Relaxed structures: P-62m TaN(11-20) on Im-3m Ir3Ge7(100)

3 cells of TaN(11-20) on 1 of Ir3Ge7(100), with [1-100] along [001]; the film is strained by −0.5% and −3.6% in the plane and +1.9% along its normal. The learned potential PET-MAD placed the film on the substrate, for up to three pairs of terminations. DFT then relaxed up to 6 Å on each side of the interface, with the rest of the substrate held and the rest of the film rigid, and the same atoms of each slab alone.

The interface (42 Ge, 18 Ir, 45 N and 45 Ta atoms), relaxed in r2SCAN+rVV10:
150
Lattice="8.6742 0 0 0 8.6742 0 0 0 40.32" pbc="T T F"
Ge 8.635 4.316 7.219
Ge 4.321 8.561 7.222
Ge 1.362 1.344 8.086
Ge 7.319 1.335 8.082
Ge 1.352 7.304 8.081
Ge 7.302 7.295 8.073
Ir 4.323 4.291 8.677
Ge 4.329 1.902 8.775
Ge 1.932 4.307 8.832
Ge 6.712 4.306 8.905
Ge 4.326 6.678 8.964
Ir 8.666 2.916 9.664
Ir 8.668 5.731 9.655
Ir 2.929 8.653 9.667
Ir 5.739 8.653 9.656
Ge 1.481 1.468 11.005
Ge 7.188 1.46 11.004
Ge 1.467 7.183 11.005
Ge 7.198 7.185 11.008
Ir 4.34 4.349 11.153
Ge 0.002 4.324 11.737
Ge 4.334 8.672 11.739
Ge 2.909 2.906 12.47
Ge 5.765 2.904 12.472
Ge 2.901 5.768 12.48
Ge 5.771 5.767 12.483
Ir 0 8.673 12.545
Ge 2.168 0 13.922
Ge 6.506 0 13.922
Ir 4.337 1.389 13.922
Ge 0 2.168 13.922
Ir 1.389 4.337 13.922
Ir 7.285 4.337 13.922
Ge 0 6.506 13.922
Ir 4.337 7.285 13.922
Ir 0 0 15.299
Ge 2.952 2.95 15.363
Ge 5.745 2.931 15.39
Ge 2.93 5.743 15.391
Ge 5.723 5.724 15.365
Ge 4.337 8.672 16.086
Ge 0 4.337 16.179
Ge 1.481 1.507 16.764
Ge 7.246 1.474 16.757
Ge 1.428 7.198 16.757
Ge 7.193 7.166 16.763
Ir 4.338 4.336 16.907
Ir 5.77 0.006 18.151
Ir 2.903 8.664 18.152
Ir 0.028 2.891 18.257
Ir 8.645 5.781 18.256
Ge 4.198 2.173 18.408
Ge 4.474 6.497 18.41
Ge 6.794 1.826 19.44
Ge 1.825 4.179 19.421
Ge 6.849 4.495 19.42
Ge 1.871 6.852 19.441
Ge 1.047 0.992 19.474
Ge 7.625 7.677 19.474
Ir 4.337 4.33 19.624
N 1.666 1.427 21.306
N 6.973 1.473 21.343
N 1.702 7.204 21.343
N 7.008 7.25 21.307
N 1.634 4.336 21.368
N 7.039 4.343 21.368
N 4.337 4.339 21.734
N 4.336 1.428 21.792
N 4.338 7.248 21.793
Ta 5.785 0.008 22.317
Ta 2.864 2.871 22.28
Ta 5.783 2.897 22.324
Ta 2.89 5.782 22.326
Ta 5.81 5.807 22.283
Ta 2.889 8.669 22.317
Ta 8.666 1.441 22.405
Ta 0 4.339 22.436
Ta 0.008 7.236 22.405
N 2.621 1.45 23.911
N 6.043 1.448 23.926
N 2.634 4.331 23.911
N 6.04 4.346 23.911
N 2.631 7.23 23.926
N 6.053 7.228 23.911
N 8.671 1.446 24.424
N 0.002 7.232 24.424
N 0 4.339 24.45
Ta 1.46 0.006 24.974
Ta 4.332 1.447 24.986
Ta 1.463 2.895 24.971
Ta 7.21 2.889 24.975
Ta 4.337 4.338 24.989
Ta 1.464 5.788 24.976
Ta 7.211 5.782 24.971
Ta 4.341 7.23 24.987
Ta 7.214 8.672 24.974
N 1.686 1.462 26.55
N 1.686 4.353 26.55
N 1.686 7.244 26.55
N 6.989 1.433 26.55
N 6.989 4.325 26.55
N 6.989 7.216 26.55
N 4.337 1.447 27.049
N 4.337 4.338 27.049
N 4.337 7.229 27.049
Ta 2.879 0.003 27.612
Ta 5.795 0.002 27.612
Ta 8.673 1.448 27.65
Ta 2.879 2.894 27.612
Ta 5.795 2.893 27.612
Ta 8.673 4.339 27.65
Ta 2.879 5.785 27.612
Ta 5.795 5.785 27.612
Ta 8.673 7.231 27.65
N 2.715 1.445 29.244
N 5.964 1.445 29.246
N 2.715 4.337 29.244
N 5.964 4.336 29.246
N 2.715 7.228 29.244
N 5.964 7.228 29.246
N 0.001 1.446 29.649
N 0.001 4.337 29.649
N 0.001 7.229 29.649
Ta 1.455 0.002 30.208
Ta 7.223 0 30.211
Ta 1.455 2.893 30.208
Ta 7.223 2.892 30.211
Ta 1.455 5.784 30.208
Ta 7.223 5.783 30.211
Ta 4.338 1.442 30.43
Ta 4.338 4.333 30.43
Ta 4.338 7.225 30.43
N 1.545 1.444 31.81
N 7.142 1.444 31.818
N 1.545 4.335 31.81
N 7.142 4.335 31.818
N 1.545 7.227 31.81
N 7.142 7.226 31.818
N 4.349 1.446 32.756
Ta 2.837 2.89 32.769
Ta 5.853 2.89 32.779
N 4.349 4.337 32.756
Ta 2.837 5.781 32.769
Ta 5.853 5.781 32.779
N 4.349 7.228 32.756
Ta 2.837 8.672 32.769
Ta 5.853 8.672 32.779
Ta 0.011 1.442 33.084
Ta 0.011 4.333 33.084
Ta 0.011 7.225 33.084

The strained slab of P-62m TaN(11-20) alone (45 N and 45 Ta atoms), relaxed in r2SCAN+rVV10:
90
Lattice="8.6742 0 0 0 8.6742 0 0 0 25.6" pbc="T T F"
N 1.659 1.469 6.97
N 6.999 1.465 6.97
N 1.658 4.36 6.97
N 6.999 4.356 6.97
N 6.999 7.248 6.97
N 1.658 7.252 6.97
N 4.329 1.467 7.369
N 4.329 4.358 7.369
N 4.329 7.25 7.369
Ta 2.833 0.023 7.837
Ta 5.825 0.019 7.836
Ta 2.833 2.915 7.837
Ta 5.825 2.911 7.836
Ta 2.833 5.806 7.837
Ta 5.825 5.802 7.836
Ta 8.666 1.467 7.938
Ta 8.666 4.358 7.938
Ta 8.666 7.25 7.938
N 2.637 1.471 9.517
N 6.022 1.463 9.517
N 2.637 4.362 9.517
N 6.022 4.355 9.517
N 6.022 7.246 9.517
N 2.637 7.253 9.517
N 8.666 1.467 10.001
N 8.666 4.358 10.001
N 8.666 7.25 10.001
Ta 1.455 0.027 10.553
Ta 7.203 0.016 10.552
Ta 4.329 1.467 10.584
Ta 1.455 2.918 10.553
Ta 7.203 2.907 10.552
Ta 4.329 4.358 10.584
Ta 1.455 5.81 10.553
Ta 7.203 5.799 10.552
Ta 4.329 7.249 10.584
N 1.678 1.481 12.136
N 6.981 1.453 12.136
N 6.981 4.344 12.136
N 1.678 4.372 12.136
N 6.981 7.236 12.136
N 1.678 7.264 12.136
N 4.33 1.466 12.635
N 4.33 4.358 12.635
N 4.33 7.249 12.635
Ta 2.871 0.022 13.198
Ta 5.787 0.021 13.198
Ta 8.665 1.467 13.236
Ta 2.871 2.914 13.198
Ta 5.787 2.913 13.198
Ta 8.665 4.359 13.236
Ta 2.871 5.805 13.198
Ta 5.787 5.804 13.198
Ta 8.665 7.25 13.236
N 2.707 1.465 14.831
N 5.956 1.464 14.832
N 2.707 4.356 14.831
N 5.956 4.356 14.832
N 2.707 7.248 14.831
N 5.956 7.247 14.832
N 8.668 1.465 15.236
N 8.668 4.357 15.236
N 8.668 7.248 15.236
Ta 1.447 0.021 15.795
Ta 7.215 0.02 15.797
Ta 1.447 2.913 15.795
Ta 7.215 2.911 15.797
Ta 1.447 5.804 15.795
Ta 7.215 5.803 15.797
Ta 4.33 1.462 16.016
Ta 4.33 4.353 16.016
Ta 4.33 7.244 16.016
N 1.537 1.464 17.396
N 7.134 1.463 17.405
N 1.537 4.355 17.396
N 7.134 4.355 17.405
N 1.537 7.247 17.396
N 7.134 7.246 17.405
N 4.341 1.465 18.342
N 4.341 4.356 18.342
N 4.341 7.248 18.342
Ta 2.829 0.018 18.355
Ta 5.845 0.018 18.365
Ta 2.829 2.909 18.355
Ta 5.845 2.909 18.365
Ta 2.829 5.801 18.355
Ta 5.845 5.801 18.365
Ta 0.003 1.462 18.671
Ta 0.003 4.353 18.671
Ta 0.003 7.245 18.671

The interface (42 Ge, 18 Ir, 45 N and 45 Ta atoms), relaxed in r2SCAN+rVV10:
150
Lattice="8.6742 0 0 0 8.6742 0 0 0 40.32" pbc="T T F"
Ge 8.178 4.308 7.23
Ge 1.31 1.341 8.039
Ge 7.232 1.348 8.036
Ge 7.206 7.249 8.043
Ge 1.312 7.273 8.046
Ge 1.755 4.296 8.464
Ir 4.127 4.261 8.509
Ge 4.233 1.896 8.806
Ge 4.233 6.633 9.015
Ge 6.475 4.301 9.285
Ir 8.572 2.919 9.611
Ir 8.575 5.707 9.608
Ir 2.879 8.641 9.607
Ir 5.673 8.643 9.588
Ge 7.151 1.426 10.946
Ge 1.432 1.483 10.919
Ge 1.416 7.154 10.927
Ir 4.408 4.361 11.014
Ge 7.171 7.215 10.956
Ge 0.019 4.317 11.677
Ge 4.291 8.67 11.675
Ge 2.927 2.925 12.342
Ge 5.767 2.902 12.402
Ge 2.918 5.751 12.363
Ge 5.777 5.775 12.415
Ir -0.001 -0.001 12.468
Ge 2.168 0 13.849
Ge 6.506 0 13.849
Ir 4.337 1.389 13.849
Ge 0 2.168 13.849
Ir 1.389 4.337 13.849
Ir 7.285 4.337 13.849
Ge 0 6.506 13.849
Ir 4.337 7.285 13.849
Ge 2.944 2.94 15.242
Ir 0.01 8.67 15.233
Ge 5.757 2.916 15.28
Ge 2.903 5.771 15.284
Ge 5.749 5.756 15.264
Ge 0.005 4.362 16.038
Ge 4.33 0.004 16.108
Ge 7.211 1.447 16.675
Ge 1.525 1.477 16.673
Ir 4.337 4.343 16.729
Ge 1.477 7.237 16.74
Ge 7.164 7.227 16.714
Ir 0.025 2.906 18.118
Ir 2.904 0.048 18.212
Ir 5.777 0.024 18.191
Ge 2.29 4.205 18.177
Ge 6.386 4.554 18.154
Ir 8.634 5.784 18.193
Ge 0.976 1.001 19.42
Ge 4.145 1.884 19.39
Ge 6.764 1.921 19.384
Ir 4.357 4.43 19.447
Ge 1.875 6.821 19.482
Ge 4.485 6.996 19.458
Ge 7.659 7.727 19.491
Ge 8.641 4.229 20.203
N 4.269 1.423 21.289
N 1.423 1.46 21.266
N 7.114 1.499 21.281
N 1.347 4.872 21.403
N 7.234 4.886 21.395
N 4.278 4.828 21.454
N 4.305 7.461 21.589
N 7.201 7.505 21.582
N 1.398 7.492 21.679
Ta 2.836 0.284 22.287
Ta 5.72 0.299 22.283
Ta 8.619 0.313 22.253
Ta 2.835 6.018 22.317
Ta 5.755 6.013 22.297
Ta 1.35 3.137 22.384
Ta 4.278 3.124 22.362
Ta 7.216 3.163 22.404
Ta 8.634 6.065 22.418
N 1.383 0.537 23.882
N 4.283 0.523 23.875
N 7.179 0.535 23.87
N 1.412 5.811 23.946
N 4.295 5.813 23.911
N 7.166 5.818 23.934
N 1.395 3.161 24.41
N 4.284 3.16 24.393
N 7.176 3.165 24.42
Ta 2.835 1.699 24.947
Ta 5.725 1.699 24.944
Ta 8.617 1.701 24.947
Ta 2.849 4.625 24.964
Ta 5.735 4.627 24.962
Ta 8.63 4.63 24.978
Ta 1.393 7.521 24.983
Ta 4.286 7.509 24.977
Ta 7.177 7.522 24.98
N 1.381 1.478 26.536
N 4.272 1.478 26.536
N 7.163 1.478 26.536
N 1.409 4.85 26.535
N 4.3 4.85 26.535
N 7.192 4.85 26.535
N 1.394 7.501 27.034
N 4.285 7.501 27.034
N 7.177 7.501 27.034
Ta 2.841 0.285 27.598
Ta 5.732 0.285 27.598
Ta 8.623 0.285 27.598
Ta 1.395 3.163 27.636
Ta 4.287 3.163 27.636
Ta 7.178 3.163 27.636
Ta 2.841 6.043 27.598
Ta 5.733 6.043 27.598
Ta 8.624 6.043 27.598
N 1.392 0.454 29.231
N 4.284 0.454 29.231
N 7.175 0.454 29.231
N 1.393 5.878 29.23
N 4.284 5.878 29.23
N 7.176 5.878 29.23
N 1.393 3.165 29.635
N 4.285 3.165 29.635
N 7.176 3.165 29.635
Ta 2.839 1.713 30.197
Ta 5.73 1.713 30.197
Ta 8.622 1.713 30.197
Ta 2.84 4.619 30.194
Ta 5.732 4.619 30.194
Ta 8.623 4.619 30.194
Ta 1.389 7.501 30.415
Ta 4.281 7.501 30.415
Ta 7.172 7.501 30.415
N 1.391 1.632 31.804
N 4.282 1.632 31.804
N 7.174 1.632 31.804
N 1.391 4.709 31.796
N 4.283 4.709 31.796
N 7.174 4.709 31.796
N 1.393 7.512 32.742
N 4.284 7.512 32.742
N 7.176 7.512 32.742
Ta 2.837 0.343 32.764
Ta 5.729 0.343 32.764
Ta 8.62 0.343 32.764
Ta 2.837 6.001 32.755
Ta 5.728 6.001 32.755
Ta 8.62 6.001 32.755
Ta 1.389 3.175 33.07
Ta 4.281 3.175 33.07
Ta 7.172 3.175 33.07

The interface (42 Ge, 18 Ir, 45 N and 45 Ta atoms), relaxed in r2SCAN+rVV10:
150
Lattice="8.6742 0 0 0 8.6742 0 0 0 38.4" pbc="T T F"
Ge 2.939 2.933 6.621
Ge 5.723 2.949 6.632
Ge 2.955 5.711 6.625
Ge 5.745 5.734 6.619
Ir 0.002 8.661 7.103
Ge 8.673 6.282 7.442
Ge 8.67 2.367 7.48
Ge 2.38 8.668 7.464
Ge 6.299 8.667 7.476
Ir 4.339 1.39 8.179
Ir 1.391 4.332 8.174
Ir 7.281 4.333 8.182
Ir 4.335 7.276 8.174
Ge 2.863 2.857 9.51
Ge 5.809 2.861 9.51
Ge 2.865 5.802 9.505
Ge 5.81 5.807 9.508
Ir 8.672 0.003 9.609
Ge 0 4.331 10.252
Ge 4.337 8.667 10.251
Ge 1.425 1.42 10.962
Ge 7.246 1.424 10.962
Ir 4.337 4.338 11.031
Ge 1.423 7.246 10.955
Ge 7.25 7.247 10.957
Ir 2.948 0 12.421
Ir 5.726 0 12.421
Ge 4.337 2.168 12.421
Ir 0 2.948 12.421
Ge 2.168 4.337 12.421
Ge 6.506 4.337 12.421
Ir 0 5.726 12.421
Ge 4.337 6.506 12.421
Ge 1.419 1.422 13.827
Ir 4.326 4.34 13.794
Ge 1.473 7.194 13.849
Ge 7.265 7.259 13.828
Ge 7.237 1.44 13.898
Ge 4.411 0.019 14.63
Ge 8.645 4.289 14.635
Ge 5.778 5.846 15.224
Ge 2.815 2.909 15.261
Ge 5.759 2.905 15.293
Ge 2.883 5.75 15.324
Ir 0.022 8.648 15.395
Ge 2.255 0.111 16.549
Ir 7.148 4.404 16.732
Ge 8.548 6.454 16.681
Ir 4.264 1.517 16.767
Ir 1.386 4.309 16.807
Ir 4.35 7.247 16.763
Ge 0.164 1.977 17.053
Ge 6.741 8.515 17.109
Ge 6.327 2.322 18.051
Ge 3.338 3.409 18.116
Ge 5.262 5.319 18.07
Ge 2.268 6.38 18.099
Ir 0.507 8.329 18.126
Ge 4.239 0.036 18.71
Ge 8.475 4.341 18.851
N 5.683 5.797 19.941
N 5.699 2.819 19.966
N 5.623 8.662 20.032
N 0.389 0.049 20.074
N 0.461 2.945 20.055
N 0.427 5.715 20.079
N 3.068 2.908 20.269
N 3.106 8.67 20.339
N 3.058 5.782 20.374
Ta 4.546 4.324 20.937
Ta 1.588 1.478 20.96
Ta 7.366 5.733 21.045
Ta 1.574 7.226 20.957
Ta 7.349 8.666 21.02
Ta 4.543 1.471 21.07
Ta 7.391 2.901 21.052
Ta 1.631 4.346 21.088
Ta 4.525 7.191 21.066
N 1.381 0.005 22.573
N 1.385 2.878 22.606
N 4.779 2.909 22.597
N 1.375 5.806 22.615
N 4.781 5.755 22.599
N 4.766 8.664 22.628
N 7.41 2.888 23.082
N 7.407 5.78 23.081
N 7.406 8.665 23.057
Ta 0.195 1.444 23.633
Ta 5.952 4.328 23.642
Ta 0.197 7.235 23.64
Ta 5.955 1.437 23.657
Ta 3.079 2.891 23.677
Ta 0.198 4.34 23.654
Ta 3.077 5.779 23.674
Ta 5.955 7.218 23.659
Ta 3.064 8.667 23.676
N 0.419 0.01 25.225
N 0.419 2.902 25.225
N 5.722 2.873 25.226
N 0.419 5.793 25.225
N 5.722 5.765 25.226
N 5.722 8.656 25.226
N 3.071 2.887 25.724
N 3.071 5.778 25.724
N 3.071 8.67 25.724
Ta 1.612 1.443 26.288
Ta 4.528 1.442 26.288
Ta 7.406 2.888 26.325
Ta 1.612 4.334 26.288
Ta 4.528 4.333 26.288
Ta 7.406 5.779 26.325
Ta 1.612 7.226 26.288
Ta 4.528 7.225 26.288
Ta 7.406 8.671 26.325
N 1.448 2.886 27.92
N 4.697 2.885 27.921
N 1.448 5.777 27.92
N 4.697 5.777 27.921
N 1.448 8.668 27.92
N 4.697 8.668 27.921
N 7.409 2.886 28.325
N 7.409 5.777 28.325
N 7.409 8.669 28.325
Ta 0.188 1.442 28.884
Ta 5.956 1.44 28.887
Ta 0.188 4.333 28.884
Ta 5.956 4.332 28.887
Ta 0.188 7.225 28.884
Ta 5.956 7.223 28.887
Ta 3.071 2.882 29.105
Ta 3.071 5.774 29.105
Ta 3.071 8.665 29.105
N 0.278 2.884 30.486
N 5.875 2.884 30.494
N 0.278 5.776 30.486
N 5.875 5.775 30.494
N 0.278 8.667 30.486
N 5.875 8.667 30.494
Ta 1.57 1.439 31.445
N 3.082 2.886 31.431
Ta 1.57 4.33 31.445
N 3.082 5.777 31.431
Ta 1.57 7.221 31.445
N 3.082 8.668 31.431
Ta 4.586 1.439 31.454
Ta 4.586 4.33 31.454
Ta 4.586 7.221 31.454
Ta 7.418 2.882 31.76
Ta 7.418 5.774 31.76
Ta 7.418 8.665 31.76
